Relaxed point defects in BaSn3O4 (P-62c)

Each is one defect in a periodic cell, named by the atoms that it adds and removes. Nearby atoms may have rearranged, and its site needn't be the most stable one. Unless it was free, the lattice is the bulk crystal's, which may come from another functional.

One interstitial Ni atom (Ba6NiO24Sn18, charge +2, atomic moments summing to 1.8 μB), loosely relaxed in r2SCAN:
49
Lattice="7.7079 0 -6.0686 -3.8539 6.6752 -6.0686 3.8539 6.6752 6.0686" pbc="T T T"
Sn 1.845 5.506 -7.572
Sn 5.867 5.547 -7.575
Sn 3.824 9.008 -7.573
Ni 7.698 0.013 -6.052
O 6.097 2.822 -6.066
O 2.382 4.163 -6.077
O -0.624 6.664 -6.066
O 6.764 6.671 -6.073
O 2.398 9.218 -6.075
O 6.066 10.567 -6.069
Sn 5.806 1.384 -4.628
Sn 3.794 4.418 -4.558
Sn -1.723 7.636 -4.629
Sn 5.842 7.779 -4.561
Sn 1.904 7.869 -4.562
Sn 7.447 11.037 -4.627
O 3.889 2.221 -4.5
Ba 0.081 4.373 -4.502
Ba 7.733 4.586 -4.496
O -0.045 8.885 -4.507
O 7.699 8.96 -4.504
Ba 3.718 11.108 -4.503
O 6.306 2.569 -3.061
O -0.945 6.613 -3.062
O 6.175 10.864 -3.058
O 2.426 4.117 -3.018
O 6.79 6.744 -3.022
O 2.326 9.205 -3.021
Ba 3.947 2.296 -1.553
Ba -0.017 8.794 -1.555
Ba 7.61 8.974 -1.557
O 0.027 4.419 -1.541
O 7.713 4.515 -1.545
Sn 1.924 5.431 -1.5
Sn 5.893 5.659 -1.502
Sn 3.713 8.97 -1.502
O 3.787 11.121 -1.537
Sn -0.216 2.338 -1.424
Sn 9.635 5.344 -1.423
Sn 2.11 12.377 -1.423
O 2.377 4.091 0.018
O 6.827 6.703 0.03
O 2.333 9.255 0.021
Sn 3.769 4.351 1.524
Sn 5.907 7.796 1.524
Sn 1.858 7.912 1.518
O 2.4 4.156 3.069
O 6.756 6.698 3.066
O 2.387 9.198 3.059

One interstitial Ni atom (Ba6NiO24Sn18, charge +4), loosely relaxed in r2SCAN:
49
Lattice="7.7079 0 -6.0686 -3.8539 6.6752 -6.0686 3.8539 6.6752 6.0686" pbc="T T T"
Ni 3.859 6.675 -12.127
Sn 1.854 5.505 -7.578
Sn 5.871 5.499 -7.575
Sn 3.859 9.02 -7.567
O 6.106 2.823 -6.076
O 2.4 4.152 -6.101
O -0.598 6.629 -6.081
O 6.746 6.657 -6.093
O 2.418 9.204 -6.087
O 6.094 10.519 -6.09
Sn -1.724 7.562 -4.68
Sn 7.446 11.031 -4.665
Sn 5.859 1.397 -4.649
Sn 3.818 4.391 -4.576
Sn 5.847 7.771 -4.569
Sn 1.9 7.859 -4.579
O 3.932 2.162 -4.49
Ba 0.128 4.32 -4.506
Ba 7.756 4.624 -4.501
O -0.119 8.863 -4.523
O 7.735 8.991 -4.485
Ba 3.697 11.097 -4.502
O 6.367 2.549 -3.084
O -1.002 6.58 -3.094
O 6.199 10.911 -3.1
O 2.463 4.096 -3.029
O 6.802 6.749 -3.031
O 2.289 9.195 -3.036
Ba 3.987 2.292 -1.572
O 0.058 4.373 -1.562
Ba -0.02 8.734 -1.588
Ba 7.597 8.97 -1.583
O 3.769 11.118 -1.573
O 7.771 4.56 -1.523
Sn 1.948 5.413 -1.518
Sn 5.916 5.664 -1.507
Sn 3.691 8.953 -1.526
Sn -0.212 2.311 -1.395
Sn 9.696 5.323 -1.386
Sn 2.122 12.37 -1.416
O 2.385 4.082 0.003
O 6.838 6.704 0.02
O 2.329 9.274 0.006
Sn 3.775 4.343 1.498
Sn 5.912 7.793 1.499
Sn 1.879 7.897 1.474
O 2.42 4.223 3.067
O 6.703 6.69 3.074
O 2.458 9.101 3.063

One interstitial Ni atom (Ba6NiO24Sn18, atomic moments summing to 1.5 μB), relaxed in r2SCAN:
49
Lattice="7.7079 0 -6.0686 -3.8539 6.6752 -6.0686 3.8539 6.6752 6.0686" pbc="T T T"
Sn 1.876 5.492 -7.591
Sn 5.893 5.541 -7.593
Sn 3.825 8.99 -7.593
O 6.143 2.694 -6.08
O 2.388 4.14 -6.095
O -0.654 6.69 -6.052
O 6.787 6.655 -6.08
O 2.401 9.215 -6.086
O 6.085 10.634 -6.094
Sn 5.797 1.254 -4.619
Sn 3.796 4.386 -4.579
Sn -1.771 7.712 -4.596
Sn 5.855 7.764 -4.584
Sn 1.911 7.871 -4.573
Sn 7.504 11.044 -4.647
O 3.858 2.234 -4.54
Ba 0.054 4.389 -4.51
Ba 7.743 4.493 -4.517
O 0.032 8.911 -4.523
O 7.694 8.917 -4.549
Ba 3.764 11.13 -4.528
O 6.301 2.52 -3.076
O -0.911 6.612 -3.065
O 6.21 10.847 -3.071
O 2.423 4.138 -3.034
O 6.768 6.703 -3.045
O 2.385 9.197 -3.034
Ba 3.93 2.265 -1.557
O 7.679 4.456 -1.553
Ba -0.009 8.845 -1.567
Ba 7.663 8.925 -1.563
Sn -0.141 2.262 -1.456
O 0.023 4.419 -1.522
Sn 1.905 5.443 -1.506
Sn 9.615 5.449 -1.471
Sn 5.884 5.612 -1.52
Sn 3.762 8.978 -1.51
O 3.837 11.124 -1.531
Sn 2.098 12.36 -1.42
O 2.407 4.115 0.006
O 6.782 6.69 0.01
O 2.366 9.225 0.005
Ni 0.081 13.27 0.009
Sn 3.798 4.368 1.523
Sn 5.89 7.8 1.52
Sn 1.866 7.882 1.507
O 2.391 9.169 3.047
O 2.436 4.163 3.063
O 6.751 6.702 3.061

One interstitial Ni atom (Ba6NiO24Sn18, charge -2), relaxed in r2SCAN:
49
Lattice="7.7079 0 -6.0686 -3.8539 6.6752 -6.0686 3.8539 6.6752 6.0686" pbc="T T T"
Sn 1.875 5.486 -7.601
Sn 5.883 5.536 -7.596
Sn 3.821 8.987 -7.599
O 6.147 2.695 -6.082
O 2.387 4.151 -6.091
O -0.724 6.674 -6.065
O 6.785 6.652 -6.084
O 2.386 9.222 -6.098
O 6.162 10.652 -6.078
Ni -3.838 6.681 -6.044
Sn 5.814 1.193 -4.635
O 3.824 2.261 -4.557
Sn 3.791 4.381 -4.579
Sn -1.865 7.707 -4.613
Sn 5.878 7.768 -4.584
Sn 1.891 7.883 -4.588
Sn 7.623 11.114 -4.632
Ba -0.011 4.392 -4.517
Ba 7.762 4.46 -4.509
O 0.037 8.92 -4.547
O 7.697 8.865 -4.549
Ba 3.823 11.162 -4.52
O 6.306 2.508 -3.084
O -0.947 6.623 -3.074
O 2.421 9.182 -3.052
O 6.243 10.864 -3.078
O 2.405 4.16 -3.04
O 6.759 6.667 -3.047
Ba 3.882 2.228 -1.568
Ba -0.009 8.885 -1.57
Ba 7.693 8.916 -1.566
O 7.7 4.441 -1.512
O 0.005 4.454 -1.515
Sn 1.879 5.455 -1.511
Sn 5.899 5.577 -1.511
Sn 3.792 8.985 -1.515
O 3.87 11.114 -1.518
Sn -0.082 2.21 -1.437
Sn 9.69 5.504 -1.427
Sn 1.975 12.316 -1.426
O 2.399 4.145 0.009
O 6.762 6.697 0.003
O 2.382 9.177 -0.003
Sn 3.821 4.377 1.512
Sn 5.871 7.808 1.523
Sn 1.864 7.85 1.519
O 2.478 4.208 3.075
O 6.704 6.706 3.069
O 2.407 9.119 3.063

One interstitial Ni atom (Ba6NiO24Sn18, charge -1, atomic moments summing to 0.6 μB), relaxed in r2SCAN:
49
Lattice="7.7079 0 -6.0686 -3.8539 6.6752 -6.0686 3.8539 6.6752 6.0686" pbc="T T T"
Ni 3.867 6.68 -12.115
Sn 1.859 5.478 -7.594
Sn 5.89 5.536 -7.593
Sn 3.82 8.998 -7.596
O 6.144 2.731 -6.082
O 2.385 4.143 -6.084
O -0.695 6.66 -6.069
O 6.788 6.654 -6.079
O 2.394 9.217 -6.088
O 6.134 10.634 -6.079
Sn 5.826 1.248 -4.635
Sn 3.8 4.388 -4.578
Sn -1.823 7.679 -4.621
Sn 5.872 7.772 -4.579
Sn 1.893 7.867 -4.583
Sn 7.571 11.094 -4.627
O 3.86 2.245 -4.543
Ba 0.012 4.395 -4.514
Ba 7.75 4.487 -4.513
O 0.014 8.898 -4.546
O 7.7 8.893 -4.544
Ba 3.805 11.143 -4.519
O 6.3 2.536 -3.075
O -0.932 6.624 -3.067
O 6.217 10.844 -3.068
O 2.422 4.141 -3.037
O 6.772 6.69 -3.041
O 2.391 9.184 -3.049
Ba 3.907 2.238 -1.564
Ba -0.012 8.859 -1.564
Ba 7.679 8.936 -1.566
O 0.018 4.436 -1.535
O 7.707 4.462 -1.528
Sn 1.894 5.447 -1.516
Sn 5.898 5.597 -1.513
Sn 3.769 8.976 -1.518
O 3.839 11.108 -1.529
Sn -0.111 2.236 -1.444
Sn 9.677 5.463 -1.439
Sn 2.008 12.331 -1.434
O 2.4 4.128 0.004
O 6.789 6.695 0.006
O 2.37 9.198 0.001
Sn 3.809 4.357 1.517
Sn 5.896 7.802 1.523
Sn 1.863 7.868 1.518
O 2.451 4.172 3.067
O 6.74 6.698 3.061
O 2.394 9.151 3.055

One interstitial Ni atom (Ba6NiO24Sn18, charge +1, atomic moments summing to 0.9 μB), loosely relaxed in r2SCAN:
49
Lattice="7.7079 0 -6.0686 -3.8539 6.6752 -6.0686 3.8539 6.6752 6.0686" pbc="T T T"
Sn 1.849 5.503 -7.575
Sn 5.885 5.551 -7.577
Sn 3.816 9.01 -7.576
O 6.115 2.748 -6.066
O 2.377 4.153 -6.08
O 6.78 6.672 -6.068
O 2.395 9.222 -6.068
O 6.038 10.609 -6.086
O -0.619 6.69 -6.046
Sn 5.806 1.32 -4.607
Sn 3.791 4.402 -4.563
Sn -1.746 7.679 -4.597
Sn 5.843 7.778 -4.568
Sn 1.903 7.874 -4.556
Sn 7.432 11.057 -4.645
O 3.881 2.227 -4.509
Ba 0.064 4.398 -4.498
Ba 7.725 4.535 -4.507
O -0.003 8.9 -4.503
O 7.686 8.965 -4.524
Ba 3.724 11.125 -4.51
O 6.287 2.557 -3.054
O 6.176 10.854 -3.056
O 2.421 4.127 -3.02
O -0.91 6.618 -3.046
O 6.778 6.734 -3.032
O 2.344 9.215 -3.019
O 7.672 4.489 -1.557
Ba -0.022 8.838 -1.553
Ba 7.633 8.958 -1.555
Ba 3.94 2.285 -1.544
O 0.025 4.407 -1.526
Sn 1.911 5.434 -1.493
Sn 9.601 5.411 -1.462
Sn 5.88 5.65 -1.51
Sn 3.722 8.988 -1.498
O 3.796 11.134 -1.532
Sn -0.196 2.295 -1.441
Sn 2.11 12.397 -1.405
O 2.391 4.095 0.016
O 6.806 6.701 0.026
O 2.338 9.268 0.021
Ni 0.069 13.284 0.024
Sn 3.771 4.356 1.538
Sn 5.904 7.805 1.528
Sn 1.851 7.922 1.515
O 2.394 4.14 3.064
O 6.761 6.705 3.067
O 2.375 9.21 3.053

One interstitial Ni atom (Ba6NiO24Sn18, charge +3, atomic moments summing to 0.9 μB), loosely relaxed in r2SCAN:
49
Lattice="7.7079 0 -6.0686 -3.8539 6.6752 -6.0686 3.8539 6.6752 6.0686" pbc="T T T"
Ni 3.857 6.671 -12.12
Sn 1.838 5.518 -7.563
Sn 5.883 5.543 -7.581
Sn 3.834 9.008 -7.57
O 6.093 2.81 -6.068
O 2.377 4.16 -6.086
O -0.603 6.679 -6.053
O 6.759 6.674 -6.077
O 2.408 9.213 -6.074
O 6.034 10.557 -6.088
Sn 7.394 11.052 -4.666
Sn 5.82 1.377 -4.639
Sn 3.796 4.41 -4.566
Sn -1.709 7.639 -4.611
Sn 5.84 7.78 -4.564
Sn 1.912 7.867 -4.559
O 3.9 2.197 -4.497
Ba 0.094 4.361 -4.49
Ba 7.72 4.588 -4.498
O -0.042 8.89 -4.497
O 7.709 9.007 -4.497
Ba 3.68 11.107 -4.501
O 6.322 2.537 -3.068
O -0.92 6.607 -3.057
O 6.171 10.906 -3.078
O 2.436 4.112 -3.022
O 6.792 6.759 -3.024
O 2.32 9.204 -3.015
Ba 3.969 2.312 -1.552
O 7.7 4.519 -1.553
Ba -0.01 8.791 -1.56
Ba 7.605 8.985 -1.566
O 0.04 4.389 -1.537
Sn 1.933 5.422 -1.499
Sn 5.891 5.674 -1.503
Sn 3.706 8.97 -1.498
O 3.758 11.137 -1.533
Sn -0.221 2.315 -1.403
Sn 9.615 5.348 -1.439
Sn 2.125 12.419 -1.392
O 2.378 4.08 0.018
O 6.829 6.704 0.031
O 2.336 9.261 0.027
Sn 3.751 4.35 1.531
Sn 5.908 7.798 1.518
Sn 1.859 7.906 1.507
O 2.382 4.153 3.064
O 6.734 6.704 3.081
O 2.42 9.151 3.067
